Relaxed structures from a DFT study of these cases:
- a 2-atom Au cluster on bare TiC(100)
- a single Au adatom on bare TiC(100)
- a 3-atom Au cluster on bare TiC(100)
- a 4-atom Au cluster on bare TiC(100)
- a 5-atom Au cluster on bare TiC(100)
- a 6-atom Au cluster on bare TiC(100)

They can include metastable forms and reference structures, such as a clean host or a free molecule. Learned potentials proposed many of the starting structures, and made any amorphous part.

A slab (Au2C52Ti52), relaxed in RPBE with the first 52 atoms held:
106
Lattice="11.0156 0 0 0 11.0156 0 0 0 25" pbc="T T F"
C 0 0 2
Ti 2.118 0.424 2
C 4.237 0.847 2
Ti 6.355 1.271 2
C 8.474 1.695 2
Ti 10.592 2.118 2
C 1.695 2.542 2
Ti 3.813 2.966 2
C 5.932 3.389 2
Ti 8.05 3.813 2
C 10.168 4.237 2
Ti 1.271 4.66 2
C 3.389 5.084 2
Ti 5.508 5.508 2
C 7.626 5.932 2
Ti 9.745 6.355 2
C 0.847 6.779 2
Ti 2.966 7.202 2
C 5.084 7.626 2
Ti 7.202 8.05 2
C 9.321 8.474 2
Ti 0.424 8.897 2
C 2.542 9.321 2
Ti 4.66 9.745 2
C 6.779 10.168 2
Ti 8.897 10.592 2
Ti 0 0 4.16
C 2.118 0.424 4.16
Ti 4.237 0.847 4.16
C 6.355 1.271 4.16
Ti 8.474 1.695 4.16
C 10.592 2.118 4.16
Ti 1.695 2.542 4.16
C 3.813 2.966 4.16
Ti 5.932 3.389 4.16
C 8.05 3.813 4.16
Ti 10.168 4.237 4.16
C 1.271 4.66 4.16
Ti 3.389 5.084 4.16
C 5.508 5.508 4.16
Ti 7.626 5.932 4.16
C 9.745 6.355 4.16
Ti 0.847 6.779 4.16
C 2.966 7.202 4.16
Ti 5.084 7.626 4.16
C 7.202 8.05 4.16
Ti 9.321 8.474 4.16
C 0.424 8.897 4.16
Ti 2.542 9.321 4.16
C 4.66 9.745 4.16
Ti 6.779 10.168 4.16
C 8.897 10.592 4.16
C -0.001 0 6.346
Ti 2.118 0.425 6.322
C 4.237 0.848 6.346
Ti 6.356 1.271 6.321
C 8.474 1.695 6.346
Ti 10.591 2.118 6.321
C 1.694 2.541 6.346
Ti 3.814 2.964 6.322
C 5.932 3.389 6.346
Ti 8.05 3.812 6.321
C 10.168 4.236 6.346
Ti 1.27 4.659 6.325
Ti 5.509 5.506 6.325
C 7.627 5.931 6.346
Ti 9.743 6.355 6.322
Ti 2.966 7.202 6.35
Ti 7.204 8.05 6.322
C 9.32 8.474 6.346
Ti 0.423 8.899 6.325
Ti 4.662 9.746 6.325
C 6.779 10.169 6.346
Ti 8.897 10.593 6.321
C 3.39 5.083 6.355
C 0.846 6.778 6.355
C 5.085 7.627 6.355
C 2.542 9.322 6.355
Ti 11.011 0.002 8.451
Ti 4.24 0.849 8.452
Ti 8.474 1.695 8.453
Ti 1.691 2.54 8.452
Ti 5.936 3.388 8.451
Ti 10.166 4.232 8.451
Ti 3.394 5.059 8.465
Ti 7.628 5.928 8.452
Ti 0.822 6.774 8.465
C 2.966 7.203 8.545
Ti 5.109 7.631 8.465
Ti 9.319 8.477 8.452
Ti 2.537 9.346 8.464
Ti 6.781 10.172 8.451
C 2.117 0.425 8.57
C 6.357 1.273 8.572
C 10.59 2.117 8.572
C 3.814 2.964 8.57
C 8.052 3.811 8.572
C 1.265 4.649 8.569
C 5.519 5.502 8.57
C 9.743 6.354 8.57
C 7.204 8.051 8.57
C 0.412 8.903 8.569
C 4.667 9.756 8.569
C 8.895 10.594 8.572
Au 2.969 7.2 10.65
Au 2.976 7.193 13.192

A slab (Au2C52Ti52), relaxed in PBEsol with the first 52 atoms held:
106
Lattice="11.0156 0 0 0 11.0156 0 0 0 25" pbc="T T F"
C 0 0 2
Ti 2.118 0.424 2
C 4.237 0.847 2
Ti 6.355 1.271 2
C 8.474 1.695 2
Ti 10.592 2.118 2
C 1.695 2.542 2
Ti 3.813 2.966 2
C 5.932 3.389 2
Ti 8.05 3.813 2
C 10.168 4.237 2
Ti 1.271 4.66 2
C 3.389 5.084 2
Ti 5.508 5.508 2
C 7.626 5.932 2
Ti 9.745 6.355 2
C 0.847 6.779 2
Ti 2.966 7.202 2
C 5.084 7.626 2
Ti 7.202 8.05 2
C 9.321 8.474 2
Ti 0.424 8.897 2
C 2.542 9.321 2
Ti 4.66 9.745 2
C 6.779 10.168 2
Ti 8.897 10.592 2
Ti 0 0 4.16
C 2.118 0.424 4.16
Ti 4.237 0.847 4.16
C 6.355 1.271 4.16
Ti 8.474 1.695 4.16
C 10.592 2.118 4.16
Ti 1.695 2.542 4.16
C 3.813 2.966 4.16
Ti 5.932 3.389 4.16
C 8.05 3.813 4.16
Ti 10.168 4.237 4.16
C 1.271 4.66 4.16
Ti 3.389 5.084 4.16
C 5.508 5.508 4.16
Ti 7.626 5.932 4.16
C 9.745 6.355 4.16
Ti 0.847 6.779 4.16
C 2.966 7.202 4.16
Ti 5.084 7.626 4.16
C 7.202 8.05 4.16
Ti 9.321 8.474 4.16
C 0.424 8.897 4.16
Ti 2.542 9.321 4.16
C 4.66 9.745 4.16
Ti 6.779 10.168 4.16
C 8.897 10.592 4.16
C -0.001 0 6.292
Ti 2.118 0.426 6.273
C 4.237 0.848 6.293
Ti 6.356 1.271 6.273
C 8.474 1.695 6.292
Ti 10.591 2.118 6.273
C 1.694 2.541 6.293
Ti 3.814 2.964 6.273
C 5.933 3.389 6.292
Ti 8.05 3.812 6.273
C 10.168 4.236 6.292
Ti 1.269 4.659 6.276
C 3.39 5.081 6.299
Ti 5.509 5.506 6.275
C 7.627 5.931 6.293
Ti 9.743 6.355 6.273
C 0.844 6.778 6.299
Ti 2.966 7.202 6.299
C 5.087 7.627 6.299
Ti 7.204 8.05 6.273
C 9.32 8.474 6.293
Ti 0.422 8.899 6.276
C 2.541 9.324 6.299
Ti 4.662 9.746 6.275
C 6.779 10.169 6.292
Ti 8.897 10.593 6.273
Ti 11.011 0.002 8.353
Ti 4.24 0.849 8.354
Ti 8.474 1.695 8.354
Ti 1.691 2.54 8.354
Ti 5.936 3.387 8.353
Ti 10.166 4.232 8.353
Ti 3.394 5.058 8.365
Ti 7.628 5.928 8.354
Ti 0.821 6.774 8.365
C 2.966 7.203 8.409
Ti 5.11 7.631 8.365
Ti 9.319 8.477 8.354
Ti 2.537 9.347 8.365
Ti 6.781 10.172 8.353
C 2.117 0.425 8.458
C 6.357 1.273 8.461
C 10.59 2.117 8.461
C 3.814 2.964 8.458
C 8.052 3.811 8.461
C 1.265 4.65 8.46
C 5.518 5.502 8.46
C 9.743 6.354 8.458
C 7.204 8.051 8.458
C 0.413 8.903 8.461
C 4.666 9.755 8.461
C 8.896 10.594 8.461
Au 2.963 7.194 10.453
Au 2.954 7.174 12.935

A slab (Au3C52Ti52), relaxed in r2SCAN+rVV10 with the first 52 atoms held:
107
Lattice="11.0156 0 0 0 11.0156 0 0 0 25" pbc="T T F"
C 0 0 2
Ti 2.118 0.424 2
C 4.237 0.847 2
Ti 6.355 1.271 2
C 8.474 1.695 2
Ti 10.592 2.118 2
C 1.695 2.542 2
Ti 3.813 2.966 2
C 5.932 3.389 2
Ti 8.05 3.813 2
C 10.168 4.237 2
Ti 1.271 4.66 2
C 3.389 5.084 2
Ti 5.508 5.508 2
C 7.626 5.932 2
Ti 9.745 6.355 2
C 0.847 6.779 2
Ti 2.966 7.202 2
C 5.084 7.626 2
Ti 7.202 8.05 2
C 9.321 8.474 2
Ti 0.424 8.897 2
C 2.542 9.321 2
Ti 4.66 9.745 2
C 6.779 10.168 2
Ti 8.897 10.592 2
Ti 0 0 4.16
C 2.118 0.424 4.16
Ti 4.237 0.847 4.16
C 6.355 1.271 4.16
Ti 8.474 1.695 4.16
C 10.592 2.118 4.16
Ti 1.695 2.542 4.16
C 3.813 2.966 4.16
Ti 5.932 3.389 4.16
C 8.05 3.813 4.16
Ti 10.168 4.237 4.16
C 1.271 4.66 4.16
Ti 3.389 5.084 4.16
C 5.508 5.508 4.16
Ti 7.626 5.932 4.16
C 9.745 6.355 4.16
Ti 0.847 6.779 4.16
C 2.966 7.202 4.16
Ti 5.084 7.626 4.16
C 7.202 8.05 4.16
Ti 9.321 8.474 4.16
C 0.424 8.897 4.16
Ti 2.542 9.321 4.16
C 4.66 9.745 4.16
Ti 6.779 10.168 4.16
C 8.897 10.592 4.16
C 11.012 0.001 6.324
Ti 2.12 0.419 6.295
C 4.241 0.85 6.324
Ti 6.357 1.268 6.296
C 8.476 1.693 6.326
Ti 10.589 2.113 6.304
C 1.695 2.542 6.317
Ti 3.817 2.962 6.305
C 5.931 3.388 6.327
Ti 8.044 3.812 6.295
C 10.164 4.236 6.333
Ti 1.27 4.664 6.31
C 3.393 5.085 6.332
Ti 5.513 5.511 6.293
C 7.622 5.933 6.316
Ti 9.739 6.362 6.29
C 0.845 6.784 6.32
Ti 2.968 7.211 6.29
C 5.086 7.63 6.314
Ti 7.202 8.051 6.291
C 9.32 8.472 6.315
Ti 0.421 8.896 6.29
C 2.543 9.319 6.313
Ti 4.665 9.742 6.29
C 6.78 10.168 6.315
Ti 8.895 10.59 6.295
Ti 4.259 0.815 8.405
Ti 8.456 1.681 8.407
Ti 1.701 2.509 8.385
Ti 5.949 3.389 8.408
Ti 10.114 4.267 8.398
Ti 3.429 5.133 8.397
Ti 7.62 5.942 8.394
Ti 0.84 6.813 8.402
Ti 5.09 7.636 8.395
Ti 9.311 8.473 8.395
Ti 2.547 9.322 8.388
Ti 6.783 10.162 8.395
Ti 11.006 10.979 8.405
C 2.126 0.391 8.464
C 6.364 1.26 8.503
C 10.553 2.099 8.546
C 3.857 2.963 8.545
C 8.044 3.821 8.502
C 1.258 4.722 8.456
C 5.511 5.519 8.497
C 9.725 6.364 8.497
C 2.979 7.216 8.497
C 7.2 8.052 8.498
C 0.418 8.9 8.497
C 4.667 9.744 8.496
C 8.891 10.578 8.498
Au 1.279 4.625 10.525
Au 0.364 2.043 10.61
Au 3.118 2.597 10.608

A slab (Au3C52Ti52), relaxed in r2SCAN+rVV10 with the first 52 atoms held:
107
Lattice="11.0156 0 0 0 11.0156 0 0 0 25" pbc="T T F"
C 0 0 2
Ti 2.118 0.424 2
C 4.237 0.847 2
Ti 6.355 1.271 2
C 8.474 1.695 2
Ti 10.592 2.118 2
C 1.695 2.542 2
Ti 3.813 2.966 2
C 5.932 3.389 2
Ti 8.05 3.813 2
C 10.168 4.237 2
Ti 1.271 4.66 2
C 3.389 5.084 2
Ti 5.508 5.508 2
C 7.626 5.932 2
Ti 9.745 6.355 2
C 0.847 6.779 2
Ti 2.966 7.202 2
C 5.084 7.626 2
Ti 7.202 8.05 2
C 9.321 8.474 2
Ti 0.424 8.897 2
C 2.542 9.321 2
Ti 4.66 9.745 2
C 6.779 10.168 2
Ti 8.897 10.592 2
Ti 0 0 4.16
C 2.118 0.424 4.16
Ti 4.237 0.847 4.16
C 6.355 1.271 4.16
Ti 8.474 1.695 4.16
C 10.592 2.118 4.16
Ti 1.695 2.542 4.16
C 3.813 2.966 4.16
Ti 5.932 3.389 4.16
C 8.05 3.813 4.16
Ti 10.168 4.237 4.16
C 1.271 4.66 4.16
Ti 3.389 5.084 4.16
C 5.508 5.508 4.16
Ti 7.626 5.932 4.16
C 9.745 6.355 4.16
Ti 0.847 6.779 4.16
C 2.966 7.202 4.16
Ti 5.084 7.626 4.16
C 7.202 8.05 4.16
Ti 9.321 8.474 4.16
C 0.424 8.897 4.16
Ti 2.542 9.321 4.16
C 4.66 9.745 4.16
Ti 6.779 10.168 4.16
C 8.897 10.592 4.16
C 11.013 0.001 6.332
Ti 2.121 0.427 6.314
C 4.238 0.85 6.326
Ti 6.358 1.274 6.292
C 8.47 1.696 6.316
Ti 10.588 2.126 6.293
C 1.696 2.544 6.327
Ti 3.817 2.968 6.295
C 5.932 3.391 6.316
Ti 8.047 3.814 6.293
C 10.167 4.236 6.317
Ti 1.271 4.66 6.292
C 3.39 5.085 6.317
Ti 5.51 5.507 6.293
C 7.626 5.93 6.316
Ti 9.741 6.352 6.295
C 0.846 6.777 6.327
Ti 2.97 7.195 6.293
C 5.088 7.624 6.316
Ti 7.199 8.047 6.292
C 9.32 8.471 6.326
Ti 0.421 8.894 6.314
C 2.545 9.32 6.332
Ti 4.668 9.744 6.293
C 6.779 10.168 6.318
Ti 8.889 10.593 6.293
Ti 10.963 0.035 8.393
Ti 4.271 0.863 8.403
Ti 8.464 1.703 8.395
Ti 1.697 2.577 8.404
Ti 5.934 3.396 8.396
Ti 10.159 4.237 8.395
Ti 3.399 5.084 8.394
Ti 7.624 5.925 8.396
Ti 0.845 6.744 8.404
Ti 5.093 7.618 8.395
Ti 9.286 8.457 8.403
Ti 2.595 9.286 8.393
Ti 6.779 10.168 8.395
C 2.141 0.457 8.483
C 6.356 1.274 8.5
C 10.581 2.123 8.497
C 3.824 2.982 8.5
C 8.046 3.812 8.499
C 1.271 4.66 8.498
C 5.511 5.508 8.499
C 9.734 6.339 8.5
C 2.977 7.198 8.497
C 7.202 8.047 8.5
C 0.401 8.864 8.484
C 4.67 9.738 8.497
C 8.887 10.598 8.497
Au 2.036 0.307 10.533
Au 0.506 9.014 10.533
Au 1.27 10.17 12.75

A slab (Au3C52Ti52), relaxed in RPBE with the first 52 atoms held:
107
Lattice="11.0156 0 0 0 11.0156 0 0 0 25" pbc="T T F"
C 0 0 2
Ti 2.118 0.424 2
C 4.237 0.847 2
Ti 6.355 1.271 2
C 8.474 1.695 2
Ti 10.592 2.118 2
C 1.695 2.542 2
Ti 3.813 2.966 2
C 5.932 3.389 2
Ti 8.05 3.813 2
C 10.168 4.237 2
Ti 1.271 4.66 2
C 3.389 5.084 2
Ti 5.508 5.508 2
C 7.626 5.932 2
Ti 9.745 6.355 2
C 0.847 6.779 2
Ti 2.966 7.202 2
C 5.084 7.626 2
Ti 7.202 8.05 2
C 9.321 8.474 2
Ti 0.424 8.897 2
C 2.542 9.321 2
Ti 4.66 9.745 2
C 6.779 10.168 2
Ti 8.897 10.592 2
Ti 0 0 4.16
C 2.118 0.424 4.16
Ti 4.237 0.847 4.16
C 6.355 1.271 4.16
Ti 8.474 1.695 4.16
C 10.592 2.118 4.16
Ti 1.695 2.542 4.16
C 3.813 2.966 4.16
Ti 5.932 3.389 4.16
C 8.05 3.813 4.16
Ti 10.168 4.237 4.16
C 1.271 4.66 4.16
Ti 3.389 5.084 4.16
C 5.508 5.508 4.16
Ti 7.626 5.932 4.16
C 9.745 6.355 4.16
Ti 0.847 6.779 4.16
C 2.966 7.202 4.16
Ti 5.084 7.626 4.16
C 7.202 8.05 4.16
Ti 9.321 8.474 4.16
C 0.424 8.897 4.16
Ti 2.542 9.321 4.16
C 4.66 9.745 4.16
Ti 6.779 10.168 4.16
C 8.897 10.592 4.16
Ti 2.119 0.422 6.324
Ti 6.356 1.269 6.321
Ti 10.591 2.114 6.33
Ti 3.815 2.961 6.33
Ti 8.045 3.812 6.32
Ti 1.271 4.662 6.338
Ti 5.513 5.51 6.319
C 7.623 5.933 6.343
Ti 9.74 6.361 6.316
C 0.846 6.782 6.35
Ti 2.968 7.21 6.316
C 5.086 7.629 6.341
Ti 7.202 8.051 6.316
C 9.32 8.473 6.342
Ti 0.421 8.896 6.314
C 2.543 9.319 6.34
Ti 4.665 9.742 6.315
C 6.78 10.168 6.342
Ti 8.896 10.591 6.32
C 11.012 0.002 6.354
C 4.24 0.85 6.354
C 8.476 1.693 6.355
C 1.695 2.543 6.359
C 5.931 3.388 6.356
C 10.166 4.235 6.365
C 3.391 5.083 6.364
Ti 7.621 5.942 8.445
Ti 5.091 7.635 8.446
Ti 9.312 8.474 8.445
Ti 2.547 9.321 8.438
Ti 6.782 10.162 8.446
C 2.126 0.39 8.533
Ti 4.258 0.815 8.458
Ti 8.455 1.682 8.458
Ti 1.701 2.511 8.468
Ti 5.949 3.389 8.459
Ti 10.117 4.265 8.454
C 1.26 4.717 8.546
Ti 3.427 5.13 8.453
Ti 0.841 6.813 8.455
Ti 11.006 10.981 8.458
C 6.365 1.259 8.573
C 10.554 2.1 8.635
C 3.856 2.963 8.634
C 8.043 3.82 8.572
C 5.513 5.52 8.567
C 9.725 6.366 8.568
C 2.979 7.217 8.567
C 7.2 8.052 8.57
C 0.418 8.9 8.567
C 4.667 9.743 8.566
C 8.89 10.577 8.567
Au 1.269 4.664 10.664
Au 0.332 2.033 10.764
Au 3.151 2.601 10.763

A slab (Au3C52Ti52), relaxed in PBEsol with the first 52 atoms held:
107
Lattice="11.0156 0 0 0 11.0156 0 0 0 25" pbc="T T F"
C 0 0 2
Ti 2.118 0.424 2
C 4.237 0.847 2
Ti 6.355 1.271 2
C 8.474 1.695 2
Ti 10.592 2.118 2
C 1.695 2.542 2
Ti 3.813 2.966 2
C 5.932 3.389 2
Ti 8.05 3.813 2
C 10.168 4.237 2
Ti 1.271 4.66 2
C 3.389 5.084 2
Ti 5.508 5.508 2
C 7.626 5.932 2
Ti 9.745 6.355 2
C 0.847 6.779 2
Ti 2.966 7.202 2
C 5.084 7.626 2
Ti 7.202 8.05 2
C 9.321 8.474 2
Ti 0.424 8.897 2
C 2.542 9.321 2
Ti 4.66 9.745 2
C 6.779 10.168 2
Ti 8.897 10.592 2
Ti 0 0 4.16
C 2.118 0.424 4.16
Ti 4.237 0.847 4.16
C 6.355 1.271 4.16
Ti 8.474 1.695 4.16
C 10.592 2.118 4.16
Ti 1.695 2.542 4.16
C 3.813 2.966 4.16
Ti 5.932 3.389 4.16
C 8.05 3.813 4.16
Ti 10.168 4.237 4.16
C 1.271 4.66 4.16
Ti 3.389 5.084 4.16
C 5.508 5.508 4.16
Ti 7.626 5.932 4.16
C 9.745 6.355 4.16
Ti 0.847 6.779 4.16
C 2.966 7.202 4.16
Ti 5.084 7.626 4.16
C 7.202 8.05 4.16
Ti 9.321 8.474 4.16
C 0.424 8.897 4.16
Ti 2.542 9.321 4.16
C 4.66 9.745 4.16
Ti 6.779 10.168 4.16
C 8.897 10.592 4.16
C 11.012 0 6.299
Ti 2.12 0.418 6.272
C 4.241 0.849 6.299
Ti 6.357 1.268 6.273
C 8.475 1.693 6.301
Ti 10.587 2.113 6.285
C 1.695 2.542 6.289
Ti 3.818 2.962 6.285
C 5.932 3.387 6.302
Ti 8.044 3.812 6.272
C 10.164 4.237 6.308
Ti 1.27 4.665 6.286
C 3.393 5.086 6.307
Ti 5.514 5.511 6.271
C 7.623 5.933 6.29
Ti 9.739 6.363 6.268
C 0.846 6.785 6.295
Ti 2.969 7.211 6.268
C 5.086 7.63 6.289
Ti 7.202 8.051 6.269
C 9.32 8.473 6.289
Ti 0.421 8.896 6.268
C 2.543 9.319 6.288
Ti 4.665 9.742 6.268
C 6.78 10.167 6.289
Ti 8.895 10.59 6.272
Ti 1.701 2.511 8.333
Ti 7.621 5.942 8.349
Ti 9.311 8.474 8.349
Ti 2.547 9.321 8.344
C 2.127 0.389 8.434
Ti 4.259 0.814 8.361
Ti 8.454 1.681 8.362
Ti 5.95 3.389 8.363
Ti 10.115 4.266 8.356
C 1.258 4.726 8.415
Ti 3.429 5.132 8.354
Ti 0.84 6.813 8.359
Ti 5.091 7.635 8.35
Ti 6.782 10.161 8.35
Ti 11.006 10.979 8.362
C 6.364 1.258 8.466
C 10.549 2.097 8.512
C 3.861 2.963 8.511
C 8.044 3.821 8.464
C 5.513 5.52 8.459
C 9.725 6.365 8.461
C 2.979 7.216 8.461
C 7.2 8.052 8.461
C 0.418 8.9 8.459
C 4.668 9.743 8.458
C 8.89 10.577 8.461
Au 0.364 2.047 10.537
Au 3.116 2.6 10.536
Au 1.281 4.609 10.463

A slab (Au3C52Ti52), relaxed in RPBE with the first 52 atoms held:
107
Lattice="11.0156 0 0 0 11.0156 0 0 0 25" pbc="T T F"
C 0 0 2
Ti 2.118 0.424 2
C 4.237 0.847 2
Ti 6.355 1.271 2
C 8.474 1.695 2
Ti 10.592 2.118 2
C 1.695 2.542 2
Ti 3.813 2.966 2
C 5.932 3.389 2
Ti 8.05 3.813 2
C 10.168 4.237 2
Ti 1.271 4.66 2
C 3.389 5.084 2
Ti 5.508 5.508 2
C 7.626 5.932 2
Ti 9.745 6.355 2
C 0.847 6.779 2
Ti 2.966 7.202 2
C 5.084 7.626 2
Ti 7.202 8.05 2
C 9.321 8.474 2
Ti 0.424 8.897 2
C 2.542 9.321 2
Ti 4.66 9.745 2
C 6.779 10.168 2
Ti 8.897 10.592 2
Ti 0 0 4.16
C 2.118 0.424 4.16
Ti 4.237 0.847 4.16
C 6.355 1.271 4.16
Ti 8.474 1.695 4.16
C 10.592 2.118 4.16
Ti 1.695 2.542 4.16
C 3.813 2.966 4.16
Ti 5.932 3.389 4.16
C 8.05 3.813 4.16
Ti 10.168 4.237 4.16
C 1.271 4.66 4.16
Ti 3.389 5.084 4.16
C 5.508 5.508 4.16
Ti 7.626 5.932 4.16
C 9.745 6.355 4.16
Ti 0.847 6.779 4.16
C 2.966 7.202 4.16
Ti 5.084 7.626 4.16
C 7.202 8.05 4.16
Ti 9.321 8.474 4.16
C 0.424 8.897 4.16
Ti 2.542 9.321 4.16
C 4.66 9.745 4.16
Ti 6.779 10.168 4.16
C 8.897 10.592 4.16
Ti 2.121 0.427 6.339
Ti 6.358 1.274 6.317
C 8.471 1.696 6.344
Ti 10.589 2.125 6.32
Ti 3.816 2.968 6.321
C 5.932 3.39 6.343
Ti 8.048 3.814 6.318
C 10.167 4.236 6.345
Ti 1.271 4.66 6.317
C 3.39 5.085 6.345
Ti 5.51 5.507 6.317
C 7.625 5.931 6.343
Ti 9.741 6.353 6.321
Ti 2.969 7.196 6.32
C 5.087 7.625 6.344
Ti 7.199 8.047 6.317
Ti 0.421 8.894 6.339
Ti 4.667 9.744 6.319
C 6.779 10.168 6.346
Ti 8.891 10.592 6.319
C 0 0 6.365
C 4.236 0.849 6.356
C 1.696 2.542 6.357
C 0.846 6.778 6.357
C 9.322 8.472 6.356
C 2.542 9.321 6.365
Ti 8.465 1.703 8.447
Ti 5.934 3.395 8.448
Ti 10.159 4.237 8.446
Ti 3.399 5.083 8.446
Ti 7.623 5.926 8.448
Ti 5.093 7.618 8.447
Ti 6.779 10.168 8.447
Ti 10.967 0.032 8.452
Ti 4.271 0.862 8.458
Ti 1.696 2.576 8.46
Ti 0.846 6.745 8.46
Ti 9.287 8.459 8.458
Ti 2.59 9.289 8.452
C 2.139 0.454 8.579
C 6.357 1.274 8.571
C 10.579 2.125 8.566
C 3.825 2.983 8.569
C 8.046 3.813 8.571
C 1.271 4.66 8.57
C 5.511 5.508 8.571
C 9.733 6.338 8.569
C 2.979 7.196 8.566
C 7.201 8.046 8.571
C 0.403 8.867 8.579
C 4.673 9.738 8.566
C 8.885 10.598 8.566
Au 2.048 0.329 10.671
Au 0.491 8.993 10.671
Au 1.267 10.17 12.947

A slab (Au3C52Ti52), relaxed in PBEsol with the first 52 atoms held:
107
Lattice="11.0156 0 0 0 11.0156 0 0 0 25" pbc="T T F"
C 0 0 2
Ti 2.118 0.424 2
C 4.237 0.847 2
Ti 6.355 1.271 2
C 8.474 1.695 2
Ti 10.592 2.118 2
C 1.695 2.542 2
Ti 3.813 2.966 2
C 5.932 3.389 2
Ti 8.05 3.813 2
C 10.168 4.237 2
Ti 1.271 4.66 2
C 3.389 5.084 2
Ti 5.508 5.508 2
C 7.626 5.932 2
Ti 9.745 6.355 2
C 0.847 6.779 2
Ti 2.966 7.202 2
C 5.084 7.626 2
Ti 7.202 8.05 2
C 9.321 8.474 2
Ti 0.424 8.897 2
C 2.542 9.321 2
Ti 4.66 9.745 2
C 6.779 10.168 2
Ti 8.897 10.592 2
Ti 0 0 4.16
C 2.118 0.424 4.16
Ti 4.237 0.847 4.16
C 6.355 1.271 4.16
Ti 8.474 1.695 4.16
C 10.592 2.118 4.16
Ti 1.695 2.542 4.16
C 3.813 2.966 4.16
Ti 5.932 3.389 4.16
C 8.05 3.813 4.16
Ti 10.168 4.237 4.16
C 1.271 4.66 4.16
Ti 3.389 5.084 4.16
C 5.508 5.508 4.16
Ti 7.626 5.932 4.16
C 9.745 6.355 4.16
Ti 0.847 6.779 4.16
C 2.966 7.202 4.16
Ti 5.084 7.626 4.16
C 7.202 8.05 4.16
Ti 9.321 8.474 4.16
C 0.424 8.897 4.16
Ti 2.542 9.321 4.16
C 4.66 9.745 4.16
Ti 6.779 10.168 4.16
C 8.897 10.592 4.16
C 11.013 0.001 6.307
Ti 2.122 0.427 6.292
C 4.238 0.85 6.301
Ti 6.359 1.274 6.27
C 8.47 1.697 6.29
Ti 10.588 2.127 6.27
C 1.696 2.544 6.302
Ti 3.817 2.968 6.272
C 5.932 3.391 6.29
Ti 8.048 3.814 6.27
C 10.167 4.236 6.291
Ti 1.271 4.66 6.269
C 3.391 5.085 6.291
Ti 5.51 5.507 6.27
C 7.625 5.93 6.29
Ti 9.741 6.353 6.272
C 0.846 6.777 6.302
Ti 2.97 7.194 6.27
C 5.087 7.624 6.29
Ti 7.199 8.047 6.27
C 9.32 8.471 6.301
Ti 0.42 8.894 6.292
C 2.545 9.319 6.307
Ti 4.668 9.744 6.27
C 6.779 10.168 6.293
Ti 8.889 10.593 6.27
Ti 10.159 4.238 8.349
Ti 3.399 5.083 8.349
Ti 6.779 10.168 8.35
Ti 10.963 0.035 8.351
C 2.143 0.46 8.444
Ti 4.272 0.863 8.359
Ti 8.465 1.703 8.35
Ti 1.697 2.577 8.361
Ti 5.934 3.396 8.351
Ti 7.623 5.925 8.351
Ti 0.846 6.744 8.361
Ti 5.093 7.618 8.35
Ti 9.286 8.458 8.359
C 0.399 8.861 8.445
Ti 2.594 9.286 8.351
C 6.357 1.274 8.461
C 10.579 2.124 8.458
C 3.825 2.983 8.462
C 8.046 3.813 8.461
C 1.271 4.66 8.459
C 5.511 5.508 8.461
C 9.733 6.338 8.462
C 2.978 7.196 8.458
C 7.201 8.046 8.461
C 4.672 9.738 8.458
C 8.886 10.598 8.458
Au 2.03 0.299 10.476
Au 0.512 9.023 10.476
Au 1.271 10.169 12.692

A slab (Au4C52Ti52), relaxed in r2SCAN+rVV10 with the first 52 atoms held:
108
Lattice="11.0156 0 0 0 11.0156 0 0 0 25" pbc="T T F"
C 0 0 2
Ti 2.118 0.424 2
C 4.237 0.847 2
Ti 6.355 1.271 2
C 8.474 1.695 2
Ti 10.592 2.118 2
C 1.695 2.542 2
Ti 3.813 2.966 2
C 5.932 3.389 2
Ti 8.05 3.813 2
C 10.168 4.237 2
Ti 1.271 4.66 2
C 3.389 5.084 2
Ti 5.508 5.508 2
C 7.626 5.932 2
Ti 9.745 6.355 2
C 0.847 6.779 2
Ti 2.966 7.202 2
C 5.084 7.626 2
Ti 7.202 8.05 2
C 9.321 8.474 2
Ti 0.424 8.897 2
C 2.542 9.321 2
Ti 4.66 9.745 2
C 6.779 10.168 2
Ti 8.897 10.592 2
Ti 0 0 4.16
C 2.118 0.424 4.16
Ti 4.237 0.847 4.16
C 6.355 1.271 4.16
Ti 8.474 1.695 4.16
C 10.592 2.118 4.16
Ti 1.695 2.542 4.16
C 3.813 2.966 4.16
Ti 5.932 3.389 4.16
C 8.05 3.813 4.16
Ti 10.168 4.237 4.16
C 1.271 4.66 4.16
Ti 3.389 5.084 4.16
C 5.508 5.508 4.16
Ti 7.626 5.932 4.16
C 9.745 6.355 4.16
Ti 0.847 6.779 4.16
C 2.966 7.202 4.16
Ti 5.084 7.626 4.16
C 7.202 8.05 4.16
Ti 9.321 8.474 4.16
C 0.424 8.897 4.16
Ti 2.542 9.321 4.16
C 4.66 9.745 4.16
Ti 6.779 10.168 4.16
C 8.897 10.592 4.16
C 11.013 0.001 6.313
Ti 2.111 0.43 6.287
C 4.235 0.85 6.316
Ti 6.359 1.275 6.286
C 8.476 1.697 6.312
Ti 10.592 2.118 6.288
C 1.692 2.54 6.312
Ti 3.809 2.962 6.286
C 5.933 3.386 6.316
Ti 8.057 3.807 6.287
C 10.171 4.236 6.313
Ti 1.264 4.656 6.29
C 3.387 5.083 6.331
Ti 5.51 5.496 6.297
C 7.63 5.931 6.332
Ti 9.749 6.354 6.29
C 0.848 6.779 6.326
Ti 2.958 7.201 6.304
C 5.084 7.626 6.338
Ti 7.21 8.051 6.304
C 9.32 8.474 6.326
Ti 0.419 8.899 6.291
C 2.538 9.321 6.332
Ti 4.658 9.756 6.297
C 6.782 10.169 6.331
Ti 8.904 10.596 6.29
Ti 11.009 0.011 8.392
Ti 4.224 0.883 8.393
Ti 8.487 1.701 8.392
Ti 1.682 2.536 8.392
Ti 5.944 3.354 8.393
Ti 10.175 4.226 8.392
Ti 3.346 5.035 8.401
Ti 7.684 5.9 8.401
Ti 0.824 6.771 8.403
Ti 5.084 7.626 8.378
Ti 9.344 8.482 8.403
Ti 2.484 9.353 8.401
Ti 6.822 10.217 8.401
C 2.098 0.431 8.496
C 6.369 1.28 8.496
C 10.592 2.118 8.5
C 3.799 2.956 8.496
C 8.07 3.805 8.496
C 1.265 4.647 8.499
C 5.521 5.451 8.465
C 9.754 6.346 8.504
C 2.918 7.193 8.536
C 7.25 8.059 8.536
C 0.414 8.906 8.504
C 4.647 9.801 8.465
C 8.903 10.605 8.499
Au 5.532 5.403 10.54
Au 4.637 9.849 10.54
Au 3.579 7.322 10.613
Au 6.59 7.929 10.612
